Relaxed surfaces of NaCrMo2O8 (C2/c)

Miller indices refer to the conventional cell with roughly a = 9.7 Å, b = 5.4 Å, c = 13.3 Å, beta = 90.3°. A slab's termination, or an adsorbate's site, needn't be the most stable one. Unless it was free, the lattice is the bulk crystal's, which may come from another functional.

A (10-1) slab with O2H added as an adsorbate (Cr8HMo16Na8O66, net moment 1 μB), relaxed in r2SCAN+U with the first 30 atoms held:
99
Lattice="10.4592 0 0 0 16.6122 0 0 0 23.0866" pbc="T T F"
O 0.329 0.071 6.151
O 5.539 0.074 6.183
O 2.305 8.38 6.183
O 7.515 8.378 6.152
Na 5.363 2.262 6.604
Na 2.482 10.568 6.604
O 3.714 6.383 7.641
O 8.962 6.412 7.608
O 4.13 14.689 7.64
O 9.343 14.718 7.609
Mo 7.754 7.773 7.719
Mo 0.09 16.08 7.719
O 2.178 1.922 7.824
O 7.316 1.97 7.779
Mo 2.525 7.726 7.763
O 5.666 10.228 7.824
O 0.529 10.277 7.779
Mo 5.319 16.032 7.763
O 4.321 3.778 7.951
O 9.511 3.802 7.993
O 3.523 12.085 7.951
O 8.792 12.108 7.992
Cr 5.22 5.492 8.388
Cr 10.412 5.476 8.37
O 6.175 7.126 8.43
Cr 2.624 13.799 8.388
Cr 7.892 13.782 8.37
O 1.669 15.432 8.43
O 0.96 7.121 8.459
O 6.885 15.427 8.458
O 4.671 0.694 8.749
Mo 2.796 3.199 8.743
O 1.612 4.501 8.722
O 6.24 12.816 8.712
O 9.873 0.676 8.774
Mo 8.029 3.178 8.756
O 6.864 4.507 8.771
O 3.169 8.996 8.76
O 8.439 8.98 8.769
Mo 5.057 11.512 8.751
Mo 10.272 11.487 8.756
O 0.977 12.812 8.768
O 4.643 5.46 10.17
O 9.976 5.578 10.197
Na 10.225 8.278 10.201
Na 5.032 8.366 10.197
O 3.159 13.832 10.166
O 8.412 13.978 10.153
Na 2.796 16.603 10.193
Na 8.141 16.559 10.238
O 8.272 2.532 10.434
O 3.11 2.605 10.431
O 10.019 10.862 10.448
O 4.814 10.99 10.468
O 3.233 7.665 11.613
O 4.585 15.911 11.558
O 7.058 12.03 11.696
O 0.875 3.623 11.841
O 8.651 7.515 11.764
O 9.693 15.698 11.85
O 6.131 3.64 11.925
Mo 4.927 4.927 11.881
Mo 10.202 4.976 11.895
O 1.718 11.988 11.927
Mo 2.907 13.305 11.88
Mo 8.161 13.409 11.855
O 6.362 9.357 12.006
O 1.511 0.978 12.058
Cr 2.509 2.606 12.199
Cr 7.796 2.645 12.248
O 6.763 1.025 12.28
O 1.052 9.41 12.306
Cr 0.05 11.045 12.252
Cr 5.475 11.04 12.296
O 8.687 4.347 12.589
O 9.631 12.73 12.621
O 4.472 12.761 12.599
O 3.391 4.34 12.669
Mo 10.425 0.329 12.839
Mo 5.149 0.361 12.799
O 5.509 6.232 12.789
Mo 7.884 8.684 12.787
Mo 2.708 8.818 12.794
O 2.297 14.592 12.795
O 0.475 6.128 12.942
O 3.916 10.141 12.925
O 7.334 14.513 12.875
O 3.963 1.708 13.02
O 9.268 1.718 12.992
O 8.966 10.164 13.071
H 8.003 11.087 13.84
Na 2.406 5.845 14.106
O 6.084 11.397 14.077
O 2.606 8.022 14.323
O 7.54 8.019 14.303
Na 5.619 13.905 14.284
O 5.268 16.108 14.289
O 0.272 16.371 14.405
O 7.36 11.619 14.459
